Relaxed structures: Fm-3m NdS(100) on F-43m BN(100)

4 cells of NdS(100) on 10 of BN(100), with [01-1] along [02-1]; the film is strained by −0.5% and −0.5% in the plane and +0.3% along its normal. The learned potential PET-MAD placed the film on the substrate, for up to three pairs of terminations. DFT then relaxed up to 6 Å on each side of the interface, with the rest of the substrate held and the rest of the film rigid, and the same atoms of each slab alone.

The interface (80 B, 80 N, 20 Nd and 20 S atoms), relaxed in r2SCAN+rVV10:
200
Lattice="-2.5531 7.6592 0 -7.6592 -2.5531 0 0 0 43.2" pbc="T T F"
N -5.109 -1.272 7.063
N -7.662 1.281 7.063
N -2.555 1.281 7.063
N -5.109 3.834 7.063
N -2.556 6.387 7.063
B -6.102 -1.276 8.016
B -4.116 -1.275 8.016
B -8.655 1.277 8.016
B -6.669 1.278 8.016
B -3.549 1.277 8.016
B -1.563 1.278 8.016
B -9.222 3.831 8.016
B -6.102 3.83 8.016
B -4.116 3.831 8.016
B -3.549 6.383 8.016
N -6.384 0 8.841
N -3.83 0 8.841
N -1.278 0 8.841
N -8.937 2.553 8.841
N -6.383 2.553 8.841
N -3.831 2.553 8.841
N -1.277 2.553 8.841
N -8.936 5.106 8.841
N -6.384 5.106 8.841
N -3.83 5.106 8.841
B -7.659 -2.532 9.765
B -7.659 -0.02 9.766
B -5.106 0.021 9.765
B -2.553 -0.02 9.766
B -5.106 2.533 9.766
B -7.659 2.574 9.765
B -2.553 2.574 9.765
B -7.659 5.086 9.766
B -5.106 5.127 9.765
B -2.553 5.086 9.766
N -5.107 -1.276 10.646
N -7.66 1.277 10.646
N -2.554 1.277 10.646
N -5.107 3.83 10.646
N -2.554 6.383 10.646
N -7.66 -1.277 10.656
N -5.107 1.276 10.656
N -7.66 3.829 10.656
N -2.554 3.829 10.656
N -5.107 6.383 10.656
B -6.383 -1.276 11.556
B -3.83 -1.276 11.556
B -6.383 1.276 11.556
B -3.83 1.276 11.556
B -1.276 1.277 11.556
B -8.936 3.83 11.556
B -6.383 3.83 11.556
B -3.83 3.83 11.556
B -1.276 3.83 11.556
B -3.83 6.383 11.556
N -6.383 0 12.458
N -3.83 0 12.458
N -1.276 0 12.458
N -8.936 2.553 12.458
N -6.383 2.553 12.458
N -3.83 2.553 12.458
N -1.276 2.553 12.458
N -8.936 5.106 12.458
N -6.383 5.106 12.458
N -3.83 5.106 12.458
B -7.659 0 13.361
B -5.106 0 13.361
B -2.553 0 13.361
B 0 0 13.361
B -7.659 2.553 13.361
B -5.106 2.553 13.361
B -2.553 2.553 13.361
B -7.659 5.106 13.361
B -5.106 5.106 13.361
B -2.553 5.106 13.361
N -7.659 -1.276 14.263
N -5.106 -1.276 14.263
N -7.659 1.276 14.263
N -5.106 1.277 14.263
N -2.553 1.276 14.263
N -7.659 3.83 14.263
N -5.106 3.83 14.263
N -2.553 3.83 14.263
N -5.106 6.383 14.263
N -2.553 6.383 14.263
B -6.383 -1.276 15.166
B -3.83 -1.276 15.166
B -6.383 1.276 15.166
B -3.83 1.276 15.166
B -1.276 1.277 15.166
B -8.936 3.83 15.166
B -6.383 3.83 15.166
B -3.83 3.83 15.166
B -1.276 3.83 15.166
B -3.83 6.383 15.166
N -6.383 0 16.069
N -3.83 0 16.069
N -1.276 0 16.069
N -8.936 2.553 16.069
N -6.383 2.553 16.069
N -3.83 2.553 16.069
N -1.276 2.553 16.069
N -8.936 5.106 16.069
N -6.383 5.106 16.069
N -3.83 5.106 16.069
B -7.659 0 16.971
B -5.106 0 16.971
B -2.553 0 16.971
B 0 0 16.971
B -7.659 2.553 16.971
B -5.106 2.553 16.971
B -2.553 2.553 16.971
B -7.659 5.106 16.971
B -5.106 5.106 16.971
B -2.553 5.106 16.971
N -7.661 3.828 17.846
N -7.665 -1.272 17.893
N -5.112 -1.269 17.874
N -7.643 1.272 17.881
N -5.094 1.282 17.908
N -2.557 1.277 17.881
N -5.105 3.825 17.855
N -2.536 3.829 17.858
N -5.124 6.378 17.871
N -2.561 6.383 17.857
B -8.942 3.823 18.733
B -6.386 3.816 18.745
B -3.817 3.844 18.741
B -6.37 -1.268 18.793
B -8.904 1.286 18.771
B -6.386 1.299 18.816
B -3.794 1.315 18.812
B -1.307 1.269 18.8
B -6.412 6.359 18.779
B -3.842 6.352 18.754
N -8.911 2.573 19.639
N -3.826 5.083 19.627
N -1.318 -0.047 19.677
N -1.269 2.545 19.711
N -6.385 2.582 19.699
N -3.792 2.619 19.698
N -8.947 5.109 19.654
N -6.414 5.077 19.65
N -6.365 -0.005 19.764
N -3.826 -0.011 19.756
B -7.697 4.81 20.435
B -2.549 -0.406 20.52
B -0.039 -0.002 20.538
B -5.089 0.371 20.535
B -2.52 2.961 20.496
B -2.542 5.111 20.515
B -7.659 -0.2 20.64
B -7.666 2.738 20.556
B -5.085 2.717 20.637
B -5.092 4.959 20.562
N -7.773 -1.432 21.514
N -5.013 1.405 21.492
N -7.742 3.886 21.517
N -2.427 3.959 21.511
N -5.108 6.211 21.483
Nd -2.377 6.368 22.879
Nd -1.051 2.595 23.145
Nd -6.119 4.933 23.173
Nd -4.88 1.227 23.768
S -6.01 -1.364 24.13
S -2.278 0.068 24.158
S -7.481 2.435 24.184
S -3.692 3.821 24.221
Nd -6.142 -1.332 26.946
Nd -2.301 -0.038 26.947
S -4.872 1.238 26.888
S -1.034 2.515 26.893
S -6.144 5.067 26.899
S -2.318 6.349 26.93
Nd -7.443 2.518 26.971
Nd -3.588 3.806 26.988
S -6.147 -1.313 29.819
S -2.318 -0.037 29.819
Nd -4.871 1.24 29.819
S -7.424 2.516 29.819
Nd -1.041 2.516 29.819
S -3.594 3.793 29.819
Nd -6.147 5.069 29.819
Nd -2.318 6.346 29.819
Nd -6.147 -1.31 32.782
Nd -2.318 -0.034 32.782
S -4.873 1.244 32.761
Nd -7.424 2.519 32.782
S -1.043 2.521 32.761
Nd -3.594 3.796 32.782
S -6.149 5.074 32.761
S -2.32 6.35 32.761
Nd -4.871 1.243 35.6
Nd -1.042 2.52 35.6
Nd -6.148 5.073 35.6
Nd -2.318 6.349 35.6
S -6.147 -1.309 35.862
S -2.317 -0.032 35.862
S -7.424 2.521 35.862
S -3.594 3.797 35.862

The strained slab of Fm-3m NdS(100) alone (20 Nd and 20 S atoms), relaxed in r2SCAN+rVV10:
40
Lattice="-2.5531 7.6592 0 -7.6592 -2.5531 0 0 0 25.6" pbc="T T F"
S -6.184 -1.503 6.93
S -2.354 -0.226 6.93
S -7.46 2.327 6.93
S -3.631 3.604 6.93
Nd -4.907 1.05 7.284
Nd -1.078 2.327 7.284
Nd -6.184 4.88 7.284
Nd -2.354 6.157 7.284
Nd -6.183 -1.503 9.924
Nd -2.354 -0.227 9.924
Nd -7.46 2.326 9.924
Nd -3.63 3.603 9.924
S -4.907 1.05 9.993
S -1.077 2.326 9.993
S -6.183 4.879 9.993
S -2.354 6.156 9.993
S -6.183 -1.504 12.801
S -2.353 -0.228 12.801
Nd -4.906 1.049 12.801
S -7.459 2.325 12.801
Nd -1.077 2.325 12.801
S -3.63 3.602 12.801
Nd -6.183 4.878 12.801
Nd -2.353 6.155 12.801
S -4.908 1.053 15.743
S -1.079 2.33 15.743
S -6.185 4.883 15.743
S -2.355 6.159 15.743
Nd -6.183 -1.501 15.764
Nd -2.353 -0.225 15.764
Nd -7.459 2.328 15.764
Nd -3.63 3.605 15.764
Nd -4.906 1.052 18.581
Nd -1.077 2.329 18.581
Nd -6.183 4.882 18.581
Nd -2.353 6.159 18.581
S -6.182 -1.5 18.843
S -2.353 -0.223 18.843
S -7.459 2.33 18.843
S -3.629 3.607 18.843

The interface (80 B, 80 N, 20 Nd and 20 S atoms), relaxed in r2SCAN+rVV10:
200
Lattice="-2.5531 7.6592 0 -7.6592 -2.5531 0 0 0 43.2" pbc="T T F"
B -5.109 0.002 7.578
B -0.003 0.002 7.578
B -7.662 2.555 7.578
B -2.556 2.555 7.578
B -5.109 5.108 7.578
N -7.661 -1.284 7.962
N -5.107 -1.267 7.959
N -7.66 1.286 7.959
N -5.107 1.27 7.962
N -2.554 1.286 7.959
N -7.661 3.823 7.962
N -5.107 3.839 7.959
N -2.554 3.823 7.962
N -5.107 6.376 7.962
N -2.554 6.392 7.959
B -6.383 -1.276 8.866
B -3.828 -1.276 8.866
B -6.382 1.277 8.866
B -3.83 1.277 8.866
B -1.276 1.277 8.866
B -8.935 3.831 8.866
B -6.383 3.83 8.866
B -3.828 3.83 8.866
B -1.277 3.83 8.866
B -3.83 6.383 8.866
N -6.395 0 9.773
N -3.817 0 9.773
N -1.289 0 9.773
N -8.948 2.553 9.773
N -6.37 2.553 9.773
N -3.842 2.553 9.773
N -1.264 2.553 9.773
N -8.923 5.106 9.773
N -6.395 5.106 9.773
N -3.817 5.106 9.773
B -7.658 0.001 10.68
B -5.106 0 10.68
B -2.552 0.001 10.68
B 0 0 10.68
B -7.659 2.553 10.68
B -5.105 2.554 10.68
B -2.553 2.553 10.68
B -7.658 5.107 10.68
B -5.106 5.106 10.68
B -2.552 5.107 10.68
N -7.659 -1.276 11.57
N -5.106 -1.276 11.57
N -7.659 1.276 11.57
N -5.106 1.277 11.57
N -2.553 1.276 11.57
N -7.659 3.83 11.57
N -5.106 3.83 11.57
N -2.553 3.83 11.57
N -5.106 6.383 11.57
N -2.553 6.383 11.57
B -6.383 -1.276 12.472
B -3.83 -1.276 12.472
B -6.383 1.276 12.472
B -3.83 1.276 12.472
B -1.276 1.277 12.472
B -8.936 3.83 12.472
B -6.383 3.83 12.472
B -3.83 3.83 12.472
B -1.276 3.83 12.472
B -3.83 6.383 12.472
N -6.383 0 13.375
N -3.83 0 13.375
N -1.276 0 13.375
N -8.936 2.553 13.375
N -6.383 2.553 13.375
N -3.83 2.553 13.375
N -1.276 2.553 13.375
N -8.936 5.106 13.375
N -6.383 5.106 13.375
N -3.83 5.106 13.375
B -7.659 0 14.278
B -5.106 0 14.278
B -2.553 0 14.278
B 0 0 14.278
B -7.659 2.553 14.278
B -5.106 2.553 14.278
B -2.553 2.553 14.278
B -7.659 5.106 14.278
B -5.106 5.106 14.278
B -2.553 5.106 14.278
N -7.659 -1.276 15.18
N -5.106 -1.276 15.18
N -7.659 1.276 15.18
N -5.106 1.277 15.18
N -2.553 1.276 15.18
N -7.659 3.83 15.18
N -5.106 3.83 15.18
N -2.553 3.83 15.18
N -5.106 6.383 15.18
N -2.553 6.383 15.18
B -6.383 -1.276 16.083
B -3.83 -1.276 16.083
B -6.383 1.276 16.083
B -3.83 1.276 16.083
B -1.276 1.277 16.083
B -8.936 3.83 16.083
B -6.383 3.83 16.083
B -3.83 3.83 16.083
B -1.276 3.83 16.083
B -3.83 6.383 16.083
N -6.383 0 16.986
N -3.83 0 16.986
N -1.276 0 16.986
N -8.936 2.553 16.986
N -6.383 2.553 16.986
N -3.83 2.553 16.986
N -1.276 2.553 16.986
N -8.936 5.106 16.986
N -6.383 5.106 16.986
N -3.83 5.106 16.986
B -7.661 -2.542 17.888
B -7.655 -0.002 17.893
B -5.112 0.002 17.892
B -2.556 0.003 17.887
B -7.654 2.543 17.884
B -5.107 2.546 17.891
B -2.555 2.552 17.884
B -7.663 5.103 17.882
B -5.1 5.1 17.885
B -2.552 5.111 17.886
N -7.662 -1.287 18.799
N -5.126 -1.261 18.775
N -7.65 1.277 18.795
N -5.116 1.26 18.81
N -2.566 1.285 18.794
N -7.651 3.805 18.767
N -5.081 3.83 18.781
N -2.546 3.833 18.779
N -5.107 6.37 18.789
N -2.554 6.407 18.804
B -6.39 -1.29 19.729
B -8.926 1.263 19.678
B -6.39 1.273 19.744
B -3.862 1.309 19.716
B -1.289 1.33 19.692
B -6.348 3.82 19.678
B -3.802 3.809 19.699
B -8.905 3.87 19.683
B -6.419 6.324 19.671
B -3.839 6.387 19.705
N -1.294 2.581 20.545
N -6.394 5.089 20.516
N -3.889 -0.035 20.602
N -1.327 0.014 20.642
N -6.33 2.531 20.603
N -8.878 2.562 20.611
N -3.861 2.57 20.6
N -8.865 5.125 20.597
N -3.753 5.107 20.648
N -6.485 -0.033 20.715
B -2.619 -0.021 20.945
B -2.476 5.263 21.018
B -7.595 4.785 21.154
B -7.782 0.001 21.26
B -5.091 2.735 21.268
Nd -5.678 -1.248 22.872
Nd -7.111 2.77 22.917
Nd -3.471 3.666 23.019
S -8.209 0.039 23.299
S -4.525 1.199 23.642
S -9.703 3.775 23.55
Nd -1.87 0.021 23.68
S -5.738 5.226 23.672
S -5.77 -1.287 26.22
S -3.201 3.808 26.207
S -7.044 2.556 26.286
Nd -8.3 -0.006 26.405
S -1.936 0.008 26.421
Nd -4.482 1.267 26.423
Nd -9.611 3.819 26.398
Nd -5.753 5.112 26.426
Nd -5.773 -1.293 29.223
S -8.326 -0.017 29.223
Nd -1.943 -0.017 29.223
S -4.496 1.259 29.223
Nd -7.049 2.536 29.223
S -9.602 3.813 29.223
Nd -3.22 3.813 29.223
S -5.773 5.089 29.223
S -5.775 -1.289 32.165
Nd -8.326 -0.014 32.186
S -1.945 -0.012 32.165
Nd -4.496 1.263 32.186
S -7.051 2.541 32.165
Nd -9.602 3.816 32.186
S -3.221 3.817 32.165
Nd -5.773 5.092 32.186
Nd -5.773 -1.29 35.003
Nd -1.943 -0.013 35.003
Nd -7.049 2.54 35.003
Nd -3.22 3.816 35.003
S -8.325 -0.012 35.265
S -4.496 1.264 35.265
S -9.602 3.817 35.265
S -5.772 5.094 35.265
